Relaxed crystal structures

Hf3RuB4 (Pmmm), relaxed in r2SCAN:
{"group": "Pmmm", "cell": {"a": 3.168, "b": 3.423, "c": 8.617}, "sites": [["Ru", "1a", 0, 0, 0], ["Hf", "2t", 0.5, 0.5, 0.1849], ["Hf", "1g", 0, 0.5, 0.5], ["B", "2q", 0, 0, 0.286], ["B", "2s", 0.5, 0, 0.3942]]}

HfRuBe2 (Cmcm), relaxed in r2SCAN:
{"group": "Cmcm", "cell": {"a": 3.791, "b": 9.936, "c": 5.447}, "sites": [["Hf", "4c", 0, 0.0814, 0.25], ["Ru", "4c", 0, 0.7895, 0.25], ["Be", "8f", 0, 0.3856, 0.0633]]}

HfTiSi (I4/mmm), relaxed in r2SCAN:
{"group": "I4/mmm", "cell": {"a": 3.763, "c": 14.568}, "sites": [["Hf", "4e", 0, 0, 0.3212], ["Ti", "4c", 0, 0.5, 0], ["Si", "4e", 0, 0, 0.1317]]}

HfTiSi (I4/mmm), relaxed in PBEsol:
{"group": "I4/mmm", "cell": {"a": 3.71, "c": 14.539}, "sites": [["Hf", "4e", 0, 0, 0.3205], ["Ti", "4c", 0, 0.5, 0], ["Si", "4e", 0, 0, 0.1314]]}

HfTiMoB2 (Amm2), relaxed in r2SCAN:
{"group": "Amm2", "cell": {"a": 3.312, "b": 3.13, "c": 12.015}, "sites": [["Mo", "2a", 0, 0, 0], ["Hf", "2b", 0.5, 0, 0.3568], ["Ti", "2b", 0.5, 0, 0.6317], ["B", "2a", 0, 0, 0.1998], ["B", "2a", 0, 0, 0.7779]]}

HfTiSi2 (Amm2), relaxed in r2SCAN:
{"group": "Amm2", "cell": {"a": 3.662, "b": 3.62, "c": 9.6}, "sites": [["Hf", "2a", 0, 0, 0.138], ["Ti", "2b", 0.5, 0, 0.8477], ["Si", "2a", 0, 0, 0.4107], ["Si", "2b", 0.5, 0, 0.5714]]}

HfTiSi (P4/nmm), relaxed in r2SCAN:
{"group": "P4/nmm", "origin": 2, "cell": {"a": 3.763, "c": 7.284}, "sites": [["Ti", "2a", 0.75, 0.25, 0], ["Si", "2c", 0.25, 0.25, 0.2602], ["Hf", "2c", 0.25, 0.25, 0.64]]}
